Relaxed structures: La2GeBr2

In La2GeBr2, one Ge atom in 7 was replaced by P, As or Sn. All runs used one cell of 35 atoms, in which the atoms and the lattice relaxed.

La2GeBr2 (P-3m1), relaxed in HSE06+D3(BJ):
{"group": "P-3m1", "cell": {"a": 4.368, "c": 9.623}, "sites": [["Br", "2d", "1/3", "2/3", 0.3558], ["Ge", "1a", 0, 0, 0], ["La", "2d", "1/3", "2/3", 0.8242]]}

P substituting for Ge in La2GeBr2 (P-3m1), 1 in 7, relaxed in r2SCAN+D3(BJ):
{"group": "P-3", "cell": {"a": 11.605, "c": 9.919}, "sites": [["Br", "2d", "1/3", "2/3", 0.6485], ["Br", "6g", 0.0468, 0.2352, 0.651], ["Br", "6g", 0.0948, 0.4726, 0.3503], ["Ge", "6g", 0.143, 0.7153, 0], ["La", "2d", "1/3", "2/3", 0.1726], ["La", "6g", 0.0475, 0.2381, 0.1689], ["La", "6g", 0.095, 0.476, 0.8271], ["P", "1a", 0, 0, 0]]}

P substituting for Ge in La2GeBr2 (P-3m1), 1 in 7, relaxed in rVV10:
{"group": "P-3", "cell": {"a": 11.703, "c": 9.836}, "sites": [["Br", "2d", "1/3", "2/3", 0.6425], ["Br", "6g", 0.0468, 0.8116, 0.6453], ["Br", "6g", 0.0945, 0.6223, 0.3562], ["Ge", "6g", 0.1432, 0.4281, 0.0001], ["La", "2d", "1/3", "2/3", 0.1764], ["La", "6g", 0.0474, 0.8099, 0.1716], ["La", "6g", 0.095, 0.6189, 0.8236], ["P", "1a", 0, 0, 0]]}

P substituting for Ge in La2GeBr2 (P-3m1), 1 in 7, relaxed in r2SCAN+rVV10:
{"group": "P-3", "cell": {"a": 11.602, "c": 9.895}, "sites": [["Br", "2d", "1/3", "2/3", 0.3524], ["Br", "6g", 0.0468, 0.8116, 0.3499], ["Br", "6g", 0.0947, 0.6221, 0.6488], ["Ge", "6g", 0.1431, 0.4278, 0], ["La", "2d", "1/3", "2/3", 0.8268], ["La", "6g", 0.0475, 0.8095, 0.8306], ["La", "6g", 0.095, 0.619, 0.1735], ["P", "1a", 0, 0, 0]]}

P substituting for Ge in La2GeBr2 (P-3m1), 1 in 7, relaxed in HSE06+D3(BJ):
{"group": "P-3", "cell": {"a": 11.472, "c": 9.665}, "sites": [["Br", "2d", "1/3", "2/3", 0.6423], ["Br", "6g", 0.0467, 0.8117, 0.6451], ["Br", "6g", 0.0944, 0.6224, 0.3564], ["Ge", "6g", 0.1433, 0.428, 0.0001], ["La", "2d", "1/3", "2/3", 0.1767], ["La", "6g", 0.0474, 0.8097, 0.1719], ["La", "6g", 0.095, 0.6191, 0.8234], ["P", "1a", 0, 0, 0]]}

As substituting for Ge in La2GeBr2 (P-3m1), 1 in 7, relaxed in r2SCAN+D3(BJ):
{"group": "P-3", "cell": {"a": 11.634, "c": 9.908}, "sites": [["As", "1a", 0, 0, 0], ["Br", "2d", "1/3", "2/3", 0.3509], ["Br", "6g", 0.0471, 0.2356, 0.3489], ["Br", "6g", 0.0952, 0.4749, 0.649], ["Ge", "6g", 0.1428, 0.715, 0], ["La", "2d", "1/3", "2/3", 0.828], ["La", "6g", 0.0482, 0.2409, 0.829], ["La", "6g", 0.0953, 0.4759, 0.1726]]}

As substituting for Ge in La2GeBr2 (P-3m1), 1 in 7, relaxed in rVV10:
{"group": "P-3", "cell": {"a": 11.735, "c": 9.825}, "sites": [["As", "1a", 0, 0, 0], ["Br", "2d", "1/3", "2/3", 0.3566], ["Br", "6g", 0.0471, 0.8114, 0.3548], ["Br", "6g", 0.0951, 0.6202, 0.6431], ["Ge", "6g", 0.143, 0.428, 0], ["La", "2d", "1/3", "2/3", 0.8245], ["La", "6g", 0.0482, 0.8075, 0.8257], ["La", "6g", 0.0953, 0.6195, 0.176]]}

As substituting for Ge in La2GeBr2 (P-3m1), 1 in 7, relaxed in r2SCAN+rVV10:
{"group": "P-3", "cell": {"a": 11.631, "c": 9.879}, "sites": [["As", "1a", 0, 0, 0], ["Br", "2d", "1/3", "2/3", 0.648], ["Br", "6g", 0.047, 0.2356, 0.65], ["Br", "6g", 0.0952, 0.4749, 0.3521], ["Ge", "6g", 0.1429, 0.715, 0], ["La", "2d", "1/3", "2/3", 0.1726], ["La", "6g", 0.0482, 0.2409, 0.1716], ["La", "6g", 0.0953, 0.4759, 0.8267]]}

As substituting for Ge in La2GeBr2 (P-3m1), 1 in 7, relaxed in HSE06+D3(BJ):
{"group": "P-3", "cell": {"a": 11.501, "c": 9.649}, "sites": [["As", "1a", 0, 0, 0], ["Br", "2d", "1/3", "2/3", 0.3571], ["Br", "6g", 0.047, 0.8115, 0.3551], ["Br", "6g", 0.095, 0.6205, 0.6427], ["Ge", "6g", 0.143, 0.428, 0], ["La", "2d", "1/3", "2/3", 0.824], ["La", "6g", 0.0482, 0.8075, 0.8256], ["La", "6g", 0.0953, 0.6195, 0.1764]]}

Sn substituting for Ge in La2GeBr2 (P-3m1), 1 in 7, relaxed in r2SCAN+D3(BJ):
{"group": "P-3", "cell": {"a": 11.748, "c": 9.866}, "sites": [["Br", "2d", "1/3", "2/3", 0.3479], ["Br", "6g", 0.0484, 0.8089, 0.3504], ["Br", "6g", 0.0966, 0.6141, 0.649], ["Ge", "6g", 0.1422, 0.4286, 0.0003], ["La", "2d", "1/3", "2/3", 0.8299], ["La", "6g", 0.0493, 0.8045, 0.8216], ["La", "6g", 0.0959, 0.6203, 0.1713], ["Sn", "1a", 0, 0, 0]]}

Sn substituting for Ge in La2GeBr2 (P-3m1), 1 in 7, relaxed in rVV10:
{"group": "P-3", "cell": {"a": 11.852, "c": 9.766}, "sites": [["Br", "2d", "1/3", "2/3", 0.6463], ["Br", "6g", 0.0485, 0.2397, 0.6433], ["Br", "6g", 0.0968, 0.4827, 0.357], ["Ge", "6g", 0.1421, 0.7138, 0.9996], ["La", "2d", "1/3", "2/3", 0.1732], ["La", "6g", 0.0493, 0.2449, 0.1825], ["La", "6g", 0.0959, 0.4757, 0.8253], ["Sn", "1a", 0, 0, 0]]}

Sn substituting for Ge in La2GeBr2 (P-3m1), 1 in 7, relaxed in r2SCAN+rVV10:
{"group": "P-3", "cell": {"a": 11.745, "c": 9.831}, "sites": [["Br", "2d", "1/3", "2/3", 0.6509], ["Br", "6g", 0.0484, 0.2396, 0.6483], ["Br", "6g", 0.0966, 0.4825, 0.3522], ["Ge", "6g", 0.1422, 0.7137, 0.9997], ["La", "2d", "1/3", "2/3", 0.1707], ["La", "6g", 0.0493, 0.2449, 0.1792], ["La", "6g", 0.0959, 0.4756, 0.8281], ["Sn", "1a", 0, 0, 0]]}

Sn substituting for Ge in La2GeBr2 (P-3m1), 1 in 7, relaxed in HSE06+D3(BJ):
{"group": "P-3", "cell": {"a": 11.615, "c": 9.6}, "sites": [["Br", "2d", "1/3", "2/3", 0.6459], ["Br", "6g", 0.0485, 0.2397, 0.643], ["Br", "6g", 0.0969, 0.4828, 0.3573], ["Ge", "6g", 0.1421, 0.7138, 0.9996], ["La", "2d", "1/3", "2/3", 0.1733], ["La", "6g", 0.0494, 0.2448, 0.1825], ["La", "6g", 0.0959, 0.4757, 0.8251], ["Sn", "1a", 0, 0, 0]]}
